Relaxed structures: P4/mmm FeNi(001) on Fm-3m Cu(100)

5 cells of FeNi(001) on 5 of Cu(100), with [1-20] along [01-3]; the film is strained by +1.0% and +1.0% in the plane and −1.1% along its normal. The learned potential PET-MAD placed the film on the substrate, for up to three pairs of terminations. DFT then relaxed up to 6 Å on each side of the interface, with the rest of the substrate held and the rest of the film rigid, and the same atoms of each slab alone.

The interface (35 Cu, 20 Fe and 20 Ni atoms), relaxed in r2SCAN+rVV10:
75
Lattice="2.5239 5.0479 0 -5.0479 2.5239 0 0 0 38.4" pbc="T T F"
Cu -2.524 2.523 6.753
Cu 0 2.523 6.753
Cu -2.524 5.047 6.753
Cu 0 5.047 6.753
Cu -2.524 7.57 6.753
Cu -1.263 1.261 8.471
Cu -3.787 3.784 8.471
Cu -1.263 3.784 8.471
Cu 1.261 3.784 8.471
Cu -1.263 6.308 8.471
Cu 0.001 0.001 10.249
Cu -2.523 2.525 10.249
Cu 0.001 2.525 10.249
Cu -2.523 5.049 10.249
Cu 0.001 5.049 10.249
Cu -1.262 1.262 12.002
Cu -3.786 3.786 12.002
Cu -1.262 3.786 12.002
Cu 1.262 3.786 12.002
Cu -1.262 6.31 12.002
Cu -2.53 2.516 13.784
Cu 0.008 2.531 13.783
Cu 0.001 5.047 13.782
Cu -2.53 5.056 13.773
Cu -2.517 7.562 13.773
Cu -1.236 1.236 15.516
Cu -1.282 3.809 15.517
Cu -3.785 3.786 15.552
Cu 1.292 3.789 15.59
Cu -1.291 6.302 15.583
Cu -2.455 2.451 17.25
Cu -0.071 2.594 17.265
Cu 0.003 5.051 17.293
Cu -4.968 2.622 17.434
Cu -2.594 4.938 17.439
Fe -1.46 0.831 19.369
Fe -1.007 4.194 19.371
Fe 0.615 2.243 19.486
Fe -3.07 2.783 19.49
Fe -2.488 6.301 19.482
Ni 0.78 4.045 21.138
Ni -0.714 6.027 21.14
Ni -1.228 2.512 21.164
Ni -4.78 3.021 21.198
Ni -2.726 4.529 21.199
Fe -1.488 0.745 22.927
Fe 0.537 2.27 22.92
Fe -2.994 2.754 22.919
Fe -0.969 4.28 22.927
Fe -2.491 6.299 22.921
Ni -1.228 2.512 24.673
Ni -4.762 3.017 24.673
Ni 0.791 4.027 24.673
Ni -2.743 4.531 24.673
Ni -0.724 6.046 24.673
Fe -1.481 0.745 26.421
Fe 0.539 2.26 26.421
Fe -2.995 2.765 26.421
Fe -0.976 4.279 26.421
Fe -2.49 6.298 26.421
Ni -1.228 2.512 28.169
Ni -4.762 3.017 28.169
Ni 0.791 4.027 28.169
Ni -2.743 4.531 28.169
Ni -0.724 6.046 28.169
Fe -1.481 0.745 29.916
Fe 0.539 2.26 29.916
Fe -2.995 2.765 29.916
Fe -0.976 4.279 29.916
Fe -2.49 6.298 29.916
Ni -1.228 2.512 31.664
Ni -4.762 3.017 31.664
Ni 0.791 4.027 31.664
Ni -2.743 4.531 31.664
Ni -0.724 6.046 31.664

The strained slab of P4/mmm FeNi(001) alone (20 Fe and 20 Ni atoms), relaxed in r2SCAN+rVV10:
40
Lattice="2.5239 5.0479 0 -5.0479 2.5239 0 0 0 25.6" pbc="T T F"
Fe -1.475 0.745 6.691
Fe 0.545 2.259 6.691
Fe -2.989 2.764 6.691
Fe -0.97 4.278 6.691
Fe -2.484 6.297 6.691
Ni -1.222 2.511 8.42
Ni -4.756 3.016 8.42
Ni 0.797 4.026 8.42
Ni -2.736 4.531 8.42
Ni -0.717 6.045 8.42
Fe -1.474 0.745 10.179
Fe 0.545 2.259 10.179
Fe -2.989 2.764 10.179
Fe -0.97 4.278 10.179
Fe -2.484 6.297 10.179
Ni -1.222 2.511 11.926
Ni -4.756 3.016 11.926
Ni 0.797 4.026 11.926
Ni -2.736 4.531 11.926
Ni -0.717 6.045 11.926
Fe -1.474 0.745 13.674
Fe 0.545 2.259 13.674
Fe -2.989 2.764 13.674
Fe -0.97 4.278 13.674
Fe -2.484 6.297 13.674
Ni -1.222 2.511 15.421
Ni -4.756 3.016 15.421
Ni 0.797 4.026 15.421
Ni -2.736 4.531 15.421
Ni -0.717 6.045 15.421
Fe -1.474 0.745 17.169
Fe 0.545 2.259 17.169
Fe -2.989 2.764 17.169
Fe -0.97 4.278 17.169
Fe -2.484 6.297 17.169
Ni -1.222 2.511 18.917
Ni -4.756 3.016 18.917
Ni 0.797 4.026 18.917
Ni -2.736 4.531 18.917
Ni -0.717 6.045 18.917

The interface (35 Cu, 20 Fe and 20 Ni atoms), relaxed in r2SCAN+rVV10:
75
Lattice="2.5239 5.0479 0 -5.0479 2.5239 0 0 0 38.4" pbc="T T F"
Cu -2.524 2.523 6.808
Cu 0 2.523 6.808
Cu -2.524 5.047 6.808
Cu 0 5.047 6.808
Cu -2.524 7.57 6.808
Cu -1.263 1.261 8.526
Cu -3.787 3.784 8.526
Cu -1.263 3.784 8.526
Cu 1.261 3.784 8.526
Cu -1.263 6.308 8.526
Cu 0.001 0.001 10.304
Cu -2.523 2.525 10.304
Cu 0.001 2.525 10.304
Cu -2.523 5.049 10.304
Cu 0.001 5.049 10.304
Cu -1.262 1.262 12.058
Cu -3.786 3.786 12.058
Cu -1.262 3.786 12.058
Cu 1.262 3.786 12.058
Cu -1.262 6.31 12.058
Cu -5.036 2.53 13.836
Cu -2.527 2.529 13.827
Cu 0.008 2.523 13.836
Cu -2.513 5.039 13.826
Cu 0.001 5.04 13.839
Cu -1.266 1.286 15.569
Cu -3.746 3.786 15.647
Cu -1.284 3.779 15.629
Cu 1.301 3.756 15.574
Cu -1.255 6.309 15.607
Cu -0.054 0.063 17.312
Cu 0.012 2.538 17.326
Cu 0.08 4.986 17.275
Cu -2.57 2.405 17.468
Cu -2.418 5.121 17.481
Ni -0.946 1.59 19.302
Ni 1.132 3.277 19.323
Ni -2.405 3.707 19.436
Ni -1.835 7.196 19.434
Ni -0.463 5.223 19.472
Fe -2.642 1.926 21.133
Fe -0.634 3.422 21.075
Fe -4.19 3.957 21.054
Fe 1.378 4.956 21.095
Fe -2.183 5.466 21.14
Ni -0.886 1.671 22.843
Ni 1.117 3.186 22.844
Ni -2.41 3.692 22.839
Ni -0.388 5.2 22.838
Ni -1.903 7.234 22.84
Fe -2.66 1.925 24.586
Fe -0.641 3.439 24.586
Fe -4.175 3.944 24.586
Fe 1.378 4.954 24.586
Fe -2.156 5.459 24.586
Ni -0.894 1.673 26.334
Ni 1.125 3.187 26.334
Ni -2.408 3.692 26.334
Ni -0.389 5.206 26.334
Ni -1.903 7.225 26.334
Fe -2.66 1.925 28.081
Fe -0.641 3.439 28.081
Fe -4.175 3.944 28.081
Fe 1.378 4.954 28.081
Fe -2.156 5.459 28.081
Ni -0.894 1.673 29.829
Ni 1.125 3.187 29.829
Ni -2.408 3.692 29.829
Ni -0.389 5.206 29.829
Ni -1.903 7.225 29.829
Fe -2.66 1.925 31.576
Fe -0.641 3.439 31.576
Fe -4.175 3.944 31.576
Fe 1.378 4.954 31.576
Fe -2.156 5.459 31.576

The strained slab of P4/mmm FeNi(001) alone (20 Fe and 20 Ni atoms), relaxed in r2SCAN+rVV10:
40
Lattice="2.5239 5.0479 0 -5.0479 2.5239 0 0 0 25.6" pbc="T T F"
Ni -0.881 1.668 6.746
Ni 1.138 3.183 6.746
Ni -2.395 3.688 6.746
Ni -0.376 5.202 6.746
Ni -1.89 7.221 6.746
Fe -2.648 1.921 8.416
Fe -0.629 3.435 8.416
Fe -4.162 3.94 8.416
Fe 1.391 4.95 8.416
Fe -2.143 5.455 8.416
Ni -0.881 1.669 10.182
Ni 1.138 3.183 10.182
Ni -2.395 3.688 10.182
Ni -0.376 5.202 10.182
Ni -1.891 7.221 10.182
Fe -2.648 1.921 11.926
Fe -0.629 3.435 11.926
Fe -4.162 3.94 11.926
Fe 1.391 4.95 11.926
Fe -2.143 5.454 11.926
Ni -0.881 1.668 13.674
Ni 1.138 3.183 13.674
Ni -2.395 3.688 13.674
Ni -0.376 5.202 13.674
Ni -1.891 7.221 13.674
Fe -2.648 1.921 15.421
Fe -0.629 3.435 15.421
Fe -4.162 3.94 15.421
Fe 1.391 4.95 15.421
Fe -2.143 5.454 15.421
Ni -0.881 1.668 17.169
Ni 1.138 3.183 17.169
Ni -2.395 3.688 17.169
Ni -0.376 5.202 17.169
Ni -1.891 7.221 17.169
Fe -2.648 1.921 18.917
Fe -0.629 3.435 18.917
Fe -4.162 3.94 18.917
Fe 1.391 4.95 18.917
Fe -2.143 5.454 18.917
